Relaxed point defects in Ca3Se2As2AlLi (P2/m)

Each is one defect in a periodic cell, named by the atoms that it adds and removes. Nearby atoms may have rearranged, and its site needn't be the most stable one. Unless it was free, the lattice is the bulk crystal's, which may come from another functional.

One Se vacancy (Al8As16Ca24Li8Se15), relaxed in r2SCAN+rVV10:
71
Lattice="7.2722 -8.2801 0.0007 7.2722 8.2801 0.0007 12.1449 0 13.7663" pbc="T T T"
Ca 7.275 -4.142 0.003
Ca 10.907 -2.073 0.003
Ca 3.649 -2.045 0.021
Ca 0.004 0 0.001
Ca 7.256 0 0.017
Ca 3.649 2.045 0.021
Ca 10.907 2.073 0.003
Ca 7.275 4.142 0.003
Se 8.494 -6.214 1.717
Se 12.129 -4.152 1.707
Se 8.479 -2.067 1.716
Se 12.131 0 1.704
Se 8.479 2.067 1.716
Se 12.129 4.152 1.707
Se 8.494 6.214 1.717
Ca 9.692 -4.137 3.405
Ca 13.354 -2.072 3.425
Ca 6.069 -2.047 3.411
Ca 9.696 0 3.403
Ca 16.98 0 3.4
Ca 6.069 2.047 3.411
Ca 13.354 2.072 3.425
Ca 9.692 4.137 3.405
As 10.953 -6.21 5.167
As 10.953 -2.07 5.178
As 10.953 2.07 5.178
As 10.953 6.21 5.167
As 14.485 -4.149 5.262
As 7.216 0 5.26
As 14.492 0 5.262
As 14.485 4.149 5.262
Al 12.127 -4.141 6.015
Li 8.507 -2.066 6.005
Li 15.779 -2.073 6.001
Al 12.131 0 6.015
Al 19.402 0 6.006
Li 8.507 2.066 6.005
Li 15.779 2.073 6.001
Al 12.127 4.141 6.015
Al 14.562 -4.141 7.751
Li 10.909 -2.071 7.765
Li 18.184 -2.07 7.76
Al 7.291 0 7.752
Al 14.564 0 7.752
Li 10.909 2.071 7.765
Li 18.184 2.07 7.76
Al 14.562 4.141 7.751
As 12.203 -4.141 8.503
As 12.203 0 8.503
As 19.475 0 8.499
As 12.203 4.141 8.503
As 15.737 -6.209 8.593
As 15.739 -2.07 8.587
As 15.739 2.07 8.587
As 15.737 6.209 8.593
Ca 13.342 -2.07 10.346
Ca 13.342 2.07 10.346
Ca 16.993 -4.137 10.369
Ca 20.611 -2.072 10.35
Ca 9.719 0 10.367
Ca 16.999 0 10.364
Ca 20.611 2.072 10.35
Ca 16.993 4.137 10.369
Se 18.204 -6.21 12.056
Se 14.568 -4.128 12.076
Se 18.203 -2.066 12.066
Se 14.569 0 12.071
Se 21.824 0 12.075
Se 18.203 2.066 12.066
Se 14.568 4.128 12.076
Se 18.204 6.21 12.056
